Relaxed surfaces of ReAu5Bi3Sb9 (P-3)

Miller indices refer to the conventional cell with roughly a = 9.6 Å, c = 11.4 Å. A slab's termination, or an adsorbate's site, needn't be the most stable one. Unless it was free, the lattice is the bulk crystal's, which may come from another functional.

A (10-11) slab (20 Au, 12 Bi, 4 Re and 36 Sb atoms), relaxed in r2SCAN with the first 36 atoms held:
72
Lattice="9.6263 0 0 4.8131 14.1653 0 0 0 26.4066" pbc="T T F"
Sb 3.698 4.467 10.539
Sb 13.35 13.928 10.51
Bi 9.626 3.248 10.587
Bi 4.813 7.946 10.57
Sb 8.456 9.177 10.633
Bi 9.626 12.684 10.581
Au 7.216 2.075 11.439
Au 2.4 2.064 11.453
Au 2.407 6.806 11.458
Au 7.22 6.806 11.458
Au 7.223 11.537 11.477
Au 12.039 11.547 11.463
Bi 4.813 0.928 12.335
Sb 5.984 4.434 12.283
Bi 9.626 5.666 12.347
Bi 4.813 10.364 12.33
Sb 10.742 9.144 12.378
Sb 5.902 13.849 12.407
Sb 8.433 1.915 14.045
Sb 2.404 3.172 14.017
Sb 3.575 6.726 14
Sb 7.317 7.928 14.049
Sb 8.448 11.332 14.075
Sb 12.172 12.649 14.056
Au 4.813 4.353 14.828
Au 9.626 4.353 14.828
Au 4.803 9.091 14.838
Re 9.626 9.061 14.818
Re 4.813 13.81 14.838
Au 9.636 13.78 14.819
Sb 2.309 0.778 15.607
Sb 7.222 5.533 15.639
Sb 10.82 6.791 15.611
Sb 11.894 10.222 15.6
Sb 5.991 11.538 15.581
Sb 6.051 1.979 15.657
Sb 12.488 13.324 7.184
Sb 2.897 3.826 7.303
Sb 4.164 7.183 7.441
Sb 8.929 11.97 7.389
Sb 8.95 2.431 7.611
Sb 7.635 8.602 7.724
Au 5.194 0.167 8.147
Au 10.05 4.902 8.114
Au 5.183 9.636 8.229
Re 0.209 0.059 8.344
Au 10.083 9.642 8.275
Re 5.037 4.867 8.427
Sb 2.597 1.242 8.666
Sb 6.262 2.565 8.722
Sb 7.484 5.895 8.7
Sb 12.411 10.869 8.725
Sb 11.254 7.212 8.763
Sb 6.38 12.006 8.774
Sb 8.847 9.25 17.396
Sb 13.669 14.009 17.427
Sb 4.012 4.522 17.545
Bi 9.94 12.895 17.54
Bi 9.943 3.451 17.554
Bi 5.14 8.185 17.558
Au 2.831 2.108 18.018
Au 2.697 6.889 17.999
Au 7.498 11.617 17.993
Au 12.445 11.596 18.002
Au 7.493 2.19 18.075
Au 7.623 6.858 18.093
Sb 11.341 9.23 18.963
Sb 6.524 13.965 19.023
Sb 6.471 4.517 19.055
Bi 5.142 1.187 19.332
Bi 9.969 5.955 19.305
Bi 5.138 10.699 19.271

A (10-11) slab (20 Au, 12 Bi, 4 Re and 36 Sb atoms), relaxed in r2SCAN with the first 25 atoms held:
72
Lattice="9.6263 0 0 4.8131 14.1653 0 0 0 27.9827" pbc="T T F"
Au 2.41 6.631 11.46
Bi 4.813 0.759 12.33
Bi 9.626 5.458 12.313
Bi 4.813 10.187 12.318
Sb 5.984 13.693 12.266
Sb 5.929 4.238 12.361
Sb 10.715 8.943 12.389
Sb 8.388 1.82 13.983
Sb 2.504 3.021 14.032
Sb 7.359 7.742 14.039
Sb 8.433 11.174 14.028
Sb 12.031 12.431 14
Sb 3.635 6.426 14.058
Re 4.813 4.155 14.801
Au 9.616 4.184 14.821
Au 4.823 8.874 14.801
Re 9.626 8.904 14.821
Au 4.813 13.612 14.811
Au 9.626 13.612 14.811
Sb 2.409 0.627 15.622
Sb 6.007 1.884 15.594
Sb 7.08 5.316 15.583
Sb 10.804 6.632 15.564
Sb 11.935 10.037 15.59
Sb 6.051 11.238 15.639
Sb 9.145 2.54 7.32
Sb 9.024 11.962 7.295
Sb 12.737 13.439 7.446
Sb 7.772 8.813 7.458
Sb 2.987 4.097 7.701
Au 5.362 0.184 8.115
Au 10.131 5 8.33
Au 5.367 9.805 8.445
Sb 2.86 1.314 8.559
Au 5.399 4.939 8.636
Sb 6.592 2.501 8.729
Sb 7.737 6.183 8.745
Re 9.911 9.778 8.706
Sb 12.432 10.774 8.689
Sb 6.44 12.254 8.747
Re 0.333 0.403 8.763
Sb 11.196 7.479 8.832
Bi 4.733 7.557 9.983
Bi 9.61 12.276 10.284
Bi 9.64 2.836 10.381
Sb 3.488 4.277 10.655
Sb 8.418 9.119 10.718
Sb 13.219 13.797 10.746
Au 2.452 1.839 11.387
Au 7.229 6.669 11.431
Au 12.06 11.34 11.425
Au 7.19 1.989 11.471
Au 7.197 11.422 11.509
Sb 4.033 4.185 17.389
Sb 8.792 8.891 17.374
Bi 9.88 3.138 17.52
Bi 5.043 7.832 17.493
Sb 13.569 13.658 17.546
Bi 9.929 12.724 17.697
Au 7.44 1.848 18.026
Au 2.594 6.517 17.991
Au 12.442 11.243 18.049
Au 2.748 1.817 18.124
Au 7.565 6.535 18.05
Au 7.352 11.246 18.103
Sb 6.472 4.179 19.033
Sb 11.206 9.016 19.092
Sb 6.361 13.663 19.072
Bi 9.888 5.593 19.296
Bi 5.035 10.17 19.418
Bi 5.077 1.05 19.462
Sb 9.253 10.991 20.051

A (10-10) slab (20 Au, 12 Bi, 4 Re and 36 Sb atoms), relaxed in r2SCAN with the first 34 atoms held:
72
Lattice="9.6263 0 0 0 11.4524 0 0 0 31.2323" pbc="T T F"
Sb 5.991 6.253 11.977
Sb 3.698 9.021 12.061
Re 0 3.801 12.818
Au 4.803 3.836 12.816
Sb 2.267 5.2 12.766
Bi 0 8.063 12.818
Bi 0 11.053 12.818
Sb 7.317 2.432 12.863
Sb 3.575 1.432 13.53
Sb 5.984 10.021 13.491
Au 2.4 7.616 14.215
Au 7.216 7.616 14.198
Sb 1.194 2.432 14.795
Sb 8.537 5.2 14.807
Au 0 0 15.597
Au 4.813 0 15.597
Sb 7.222 1.432 15.558
Bi 4.813 4.236 15.597
Bi 4.813 7.216 15.597
Sb 2.404 10.021 15.636
Sb 1.089 6.253 16.386
Sb 8.433 9.021 16.398
Au 2.41 3.836 16.996
Au 7.226 3.836 16.978
Sb 3.642 1.432 17.702
Sb 6.051 10.021 17.663
Sb 2.309 9.021 18.33
Bi 0 0.399 18.375
Bi 0 3.39 18.375
Sb 7.359 6.253 18.427
Au 4.823 7.616 18.377
Re 0 7.652 18.375
Sb 5.929 2.432 19.132
Sb 3.635 5.2 19.217
Bi 0.153 3.354 7.714
Sb 3.433 8.782 7.816
Sb 4.964 5.466 8.53
Au 7.353 3.948 8.936
Sb 8.782 0.897 9.13
Au 2.573 3.952 9.065
Sb 1.215 10.093 9.299
Bi 4.709 10.818 9.492
Sb 7.132 8.899 9.947
Re 4.755 7.799 9.992
Au 9.619 7.752 10.013
Sb 2.401 6.467 10.133
Bi 4.992 2.854 10.154
Sb 1.076 2.324 10.803
Sb 8.557 5.342 10.951
Au 2.501 11.418 11.417
Au 7.181 11.43 11.375
Au 2.422 0.057 19.706
Au 7.265 0.021 19.784
Sb 1.028 6.016 20.236
Sb 8.52 9.067 20.316
Sb 7.101 5.091 21.128
Bi 4.84 0.396 21.157
Re 4.74 3.614 21.204
Bi 4.788 8.344 21.21
Au 9.468 3.694 21.268
Sb 2.275 2.445 21.521
Sb 1.376 10.014 21.756
Sb 8.133 1.465 22.159
Au 2.14 7.493 22.267
Au 7.17 7.532 22.44
Sb 4.104 5.72 22.669
Sb 5.715 2.374 23.384
Au 9.056 10.826 23.59
Sb 2.015 0.555 23.832
Au 4.601 11.16 23.869
Bi 9.469 7.974 24.006
Sb 6.753 9.583 24.232

A (11-20) slab (30 Au, 18 Bi, 6 Re and 54 Sb atoms), relaxed in r2SCAN with the first 48 atoms held:
108
Lattice="11.4524 0 0 0 16.6732 0 0 0 28.9594" pbc="T T F"
Sb 5.2 13.843 11.934
Sb 9.021 2.734 11.976
Sb 10.021 0.039 12.071
Au 3.836 1.399 12.077
Au 0 4.168 12.073
Au 7.616 6.938 12.07
Sb 1.432 8.298 12.075
Au 3.836 9.718 12.08
Au 0 12.505 12.073
Au 7.616 15.292 12.067
Sb 2.432 5.603 12.171
Sb 6.253 11.167 12.213
Sb 1.432 14.607 13.241
Sb 1.432 2.106 13.309
Sb 5.2 3.62 13.302
Sb 9.021 9.138 13.286
Sb 5.2 7.547 13.391
Sb 9.021 13.138 13.364
Au 0 0 14.48
Bi 4.236 0 14.48
Bi 7.216 0 14.48
Au 7.616 2.781 14.49
Re 3.801 5.558 14.48
Bi 8.063 5.558 14.48
Bi 11.053 5.558 14.48
Au 0 8.337 14.48
Bi 0.399 11.115 14.48
Bi 3.39 11.115 14.48
Re 7.652 11.115 14.48
Au 3.836 13.893 14.47
Sb 2.432 3.535 15.595
Sb 6.253 9.126 15.569
Sb 10.021 2.067 15.718
Sb 2.432 7.535 15.673
Sb 6.253 13.053 15.658
Sb 10.021 14.568 15.65
Sb 5.2 5.506 16.747
Sb 9.021 11.07 16.789
Au 3.836 1.382 16.893
Au 0 4.168 16.886
Au 7.616 6.955 16.88
Sb 10.021 8.376 16.884
Au 3.836 9.736 16.89
Au 0 12.505 16.886
Au 7.616 15.274 16.883
Sb 1.432 16.634 16.889
Sb 6.253 2.83 17.026
Sb 2.432 13.939 16.984
Sb 1.985 9.135 7.288
Sb 1.293 0.283 7.363
Au 3.694 1.293 7.868
Sb 1.889 14.185 7.863
Sb 5.478 3.412 8.221
Sb 8.651 5.089 8.336
Sb 1.803 6.513 8.297
Sb 5.772 12.419 8.432
Sb 8.997 0.759 8.546
Au 3.505 10.983 8.546
Sb 5.217 15.801 8.494
Au 0.599 10.799 8.865
Bi 10.789 3.247 9.266
Bi 8.01 14.662 9.33
Bi 10.913 13.34 9.365
Bi 7.668 8.233 9.467
Re 7.771 2.85 9.638
Bi 4.566 8.452 9.623
Re 3.836 13.771 9.62
Au 3.995 5.642 9.741
Au 0.129 8.155 9.678
Au 0.088 0.138 9.803
Bi 2.858 2.992 9.924
Au 7.672 11.197 9.88
Sb 6.222 0.813 10.671
Sb 10.019 6.205 10.694
Sb 10.062 10.298 10.761
Sb 6.316 4.784 10.943
Sb 2.414 11.924 10.903
Sb 2.491 15.882 10.89
Sb 5.093 11.939 18.011
Sb 8.938 0.819 18.075
Sb 1.545 6.271 18.157
Sb 1.383 10.364 18.176
Sb 5.214 15.881 18.339
Sb 9.053 4.813 18.355
Bi 6.52 8.487 19
Bi 8.668 13.652 18.962
Au 4.047 5.633 19.232
Au 11.333 8.198 19.245
Au 11.394 16.655 19.171
Au 7.428 11.115 19.251
Re 7.411 2.821 19.387
Re 3.642 13.83 19.355
Bi 4.256 2.66 19.49
Bi 0.519 3.418 19.647
Bi 3.528 8.498 19.659
Bi 0.669 13.659 19.724
Sb 2.617 16.072 20.309
Sb 6.303 0.726 20.62
Sb 6.385 4.974 20.554
Sb 10.52 5.981 20.622
Sb 9.294 9.595 20.732
Au 0.162 10.888 20.736
Sb 2.81 11.57 20.654
Sb 6.024 13.274 20.736
Au 8.035 7.115 20.914
Sb 9.467 2.541 21.059
Au 7.936 15.284 21.111
Sb 10.239 16.487 21.642

A (11-21) slab (30 Au, 18 Bi, 6 Re and 54 Sb atoms), relaxed in r2SCAN with the first 38 atoms held:
108
Lattice="14.9607 0 0 -5.6698 13.8447 0 0 0 27.8287" pbc="T T F"
Au 9.137 5.593 11.694
Au -1.187 12.5 11.697
Bi 0.502 6.356 12.272
Sb 11.812 6.472 12.295
Sb 10.435 9.785 12.325
Sb -0.931 9.714 12.377
Re 3.285 11.182 12.431
Au -1.384 4.278 12.454
Bi 11.718 2.176 12.6
Sb -3.821 12.557 12.625
Sb 7.398 12.579 12.593
Sb 0.454 2.184 12.655
Au 3.097 2.942 13.177
Au 7.742 9.864 13.177
Sb 5.74 3.699 13.7
Sb 4.345 7.171 13.73
Bi 9.437 3.707 13.755
Sb 8.087 7.149 13.762
Au 7.578 1.606 13.901
Re -2.76 8.546 13.924
Sb 5.05 9.943 14.03
Sb 1.456 10.014 13.977
Sb 3.672 13.256 14.06
Bi 0.022 13.372 14.083
Au 12.018 0.29 14.661
Au 1.711 7.228 14.658
Sb -0.25 1.133 15.238
Bi 3.402 1.063 15.242
Sb 2.003 4.438 15.31
Sb -1.584 4.472 15.321
Au 6.194 5.883 15.396
Au -4.121 12.806 15.396
Sb -0.989 7.295 15.472
Sb 10.384 7.329 15.482
Sb -2.322 10.633 15.554
Bi 8.986 10.703 15.551
Au 10.677 4.539 16.134
Au 0.37 11.476 16.131
Sb 7.482 4.165 7.907
Sb 3.865 10.06 7.946
Bi 4.588 13.32 7.928
Sb 6.232 0.505 8.004
Bi 0.065 10.052 8.039
Sb 3.912 3.779 8.192
Sb 4.305 6.738 8.299
Bi 9.822 7.272 8.26
Au 2.056 12.133 8.313
Sb 1.369 6.575 8.438
Au 6.239 11.195 8.818
Sb 8.888 11.916 8.927
Au 1.249 3.83 8.978
Au 7.144 6.66 9.053
Sb -2.222 8.029 9.103
Sb 1.722 1.064 9.206
Bi -2.262 11.811 9.183
Sb 12.961 1.285 9.313
Re 5.899 2.554 9.429
Sb 9.857 3.916 9.531
Au 10.632 9.841 9.533
Sb -1.375 4.069 9.621
Re 11.622 5.806 9.86
Bi 7.711 9.227 10.24
Au 10.346 1.321 10.271
Au 0.423 8.381 10.301
Sb 3.231 9.23 10.651
Au 14.877 0.014 10.99
Sb 4.019 1.379 10.968
Au 4.803 6.99 11.011
Sb 1.45 12.404 11.01
Sb 5.012 12.546 11.003
Sb 7.69 1.36 11.065
Sb 6.518 4.703 11.091
Bi 2.889 4.884 11.123
Sb 7.463 1.88 16.667
Bi 6.596 12.208 16.674
Sb 2.993 12.396 16.743
Au 4.713 10.112 16.786
Sb 11.038 1.824 16.891
Re 0.253 3.263 16.907
Sb 8.091 4.643 16.948
Sb 4.386 4.594 16.966
Bi 2.427 8.454 17.095
Sb 6.432 7.956 17.2
Au 4.872 1.963 17.557
Au 9.079 8.737 17.617
Sb -3.219 9.381 18.116
Sb 2.188 2.063 18.232
Au -1.363 7.402 18.191
Sb -0.352 13.127 18.228
Sb -4.301 13.187 18.174
Sb 0.406 5.393 18.425
Re 9.086 0.717 18.466
Sb 13.481 2.041 18.481
Bi 11.242 5.903 18.702
Au 3.056 6.227 18.686
Bi 0.107 9.883 18.711
Au 8.11 13.216 18.973
Au -2.326 11.652 19.058
Sb 5.233 10.214 19.509
Sb 5.421 13.181 19.531
Au 7.623 4.827 19.611
Sb 8.112 10.461 19.612
Sb 5.682 6.796 19.719
Bi 6.663 1.868 19.976
Au 12.079 3.643 20.025
Sb 1.876 12.892 20.021
Sb 9.484 2.849 20.058
Bi 8.757 7.437 20.238
